Relaxed structures from a DFT study of these cases:
- solid Zn(C9H7N2)2 (C9H7N2 has SMILES c1ccc(-c2ccc[n-]2)nc1); molecular crystal, 4 formula units per primitive cell
- gaseous Zn(C9H7N2)2 (C9H7N2 has SMILES c1ccc(-c2ccc[n-]2)nc1); 4 formula units per primitive cell

They can include metastable forms, forms that only their symmetry keeps from distorting, and reference structures, such as a clean host or a free molecule. Many lattices were held, and may come from another functional.

The crystal (Zn(C9H7N2)2), relaxed in rev-vdW-DF2 with the lattice free:
{"group": "P4_12_12", "cell": {"a": 8.149, "c": 23.953}, "sites": [["C", "8b", 0.0317, 0.4182, 0.2169], ["C", "8b", 0.0346, 0.3609, 0.9898], ["C", "8b", 0.0408, 0.7171, 0.5357], ["C", "8b", 0.0428, 0.2915, 0.5888], ["C", "8b", 0.099, 0.8007, 0.0996], ["C", "8b", 0.0996, 0.8989, 0.3535], ["C", "8b", 0.1535, 0.2992, 0.2889], ["C", "8b", 0.167, 0.1781, 0.6718], ["C", "8b", 0.1759, 0.2811, 0.6248], ["H", "8b", 0.0135, 0.1902, 0.0628], ["H", "8b", 0.0247, 0.7918, 0.343], ["H", "8b", 0.0481, 0.37, 0.552], ["H", "8b", 0.0502, 0.5698, 0.6811], ["H", "8b", 0.1487, 0.7879, 0.8672], ["H", "8b", 0.1585, 0.341, 0.9744], ["H", "8b", 0.203, 0.7953, 0.4283], ["N", "8b", 0.0276, 0.0893, 0.6816], ["N", "8b", 0.0406, 0.2756, 0.2464], ["Zn", "4a", 0.0569, 0.9431, 0.75]]}

A free molecule (18 C, 14 H, 4 N and 1 Zn atoms), relaxed in rev-vdW-DF2:
37
pbc="F F F"
H -2.846 -4.657 -1.084
H 0.432 2.676 4.86
H -0.951 -4.676 0.584
H -1.817 2.404 3.746
H -2.836 2.128 -4.265
H 5.546 0.096 0.026
H -3.269 -2.598 -2.423
H 2.486 1.956 3.646
H -3.516 -0.421 -3.638
H 4.404 1.15 2.25
H 0.434 -2.598 0.826
H -1.886 1.406 1.444
H -0.686 2.747 -2.707
H 3.502 -0.435 -1.699
C -2.219 -3.774 -0.947
C 0.357 2.245 3.859
C -1.168 -3.793 -0.016
C -0.898 2.097 3.247
C -2.352 1.482 -3.538
C 4.487 0.27 0.198
C -2.459 -2.633 -1.693
C 1.502 1.847 3.191
C -2.703 0.161 -3.213
C 3.894 0.817 1.349
C -0.401 -2.646 0.122
C -0.94 1.545 1.976
C -1.246 1.815 -2.741
C 3.445 -0.009 -0.699
C -1.644 -1.496 -1.51
C 1.397 1.293 1.897
C -1.794 -0.261 -2.227
C 2.51 0.849 1.107
N -0.627 -1.533 -0.595
N 0.164 1.153 1.32
N -0.906 0.766 -1.95
N 2.252 0.338 -0.155
Zn 0.35 0.287 -0.548

A free molecule (18 C, 14 H, 4 N and 1 Zn atoms), relaxed in rev-vdW-DF2:
37
pbc="F F F"
H 0.189 3.804 4.038
H -2.981 -4.683 -0.042
H -1.98 3.308 2.845
H -1.205 -4.31 1.713
H 5.536 -0.024 0.445
H -2.428 1.002 -4.894
H 2.297 2.76 3.215
H -3.21 -3.047 -1.909
H 4.277 1.585 2.229
H -3.269 -1.268 -3.671
H -1.918 1.768 0.866
H 0.265 -2.288 1.5
H 3.607 -0.929 -1.256
H -0.358 1.951 -3.393
C 0.172 3.139 3.173
C -2.321 -3.815 -0.097
C -1.04 2.868 2.516
C -1.336 -3.615 0.884
C 4.476 0.212 0.478
C -2.024 0.559 -3.987
C 1.345 2.561 2.721
C -2.453 -2.91 -1.135
C 3.822 1.047 1.401
C -2.458 -0.618 -3.353
C -1.01 2.016 1.422
C -0.522 -2.498 0.771
C 3.494 -0.263 -0.404
C -0.958 1.06 -3.224
C 1.314 1.702 1.602
C -1.596 -1.79 -1.198
C 2.463 1.047 1.043
C -1.638 -0.787 -2.225
N 0.123 1.448 0.978
N -0.645 -1.612 -0.231
N 2.279 0.239 -0.067
N -0.722 0.25 -2.162
Zn 0.412 0.13 -0.59
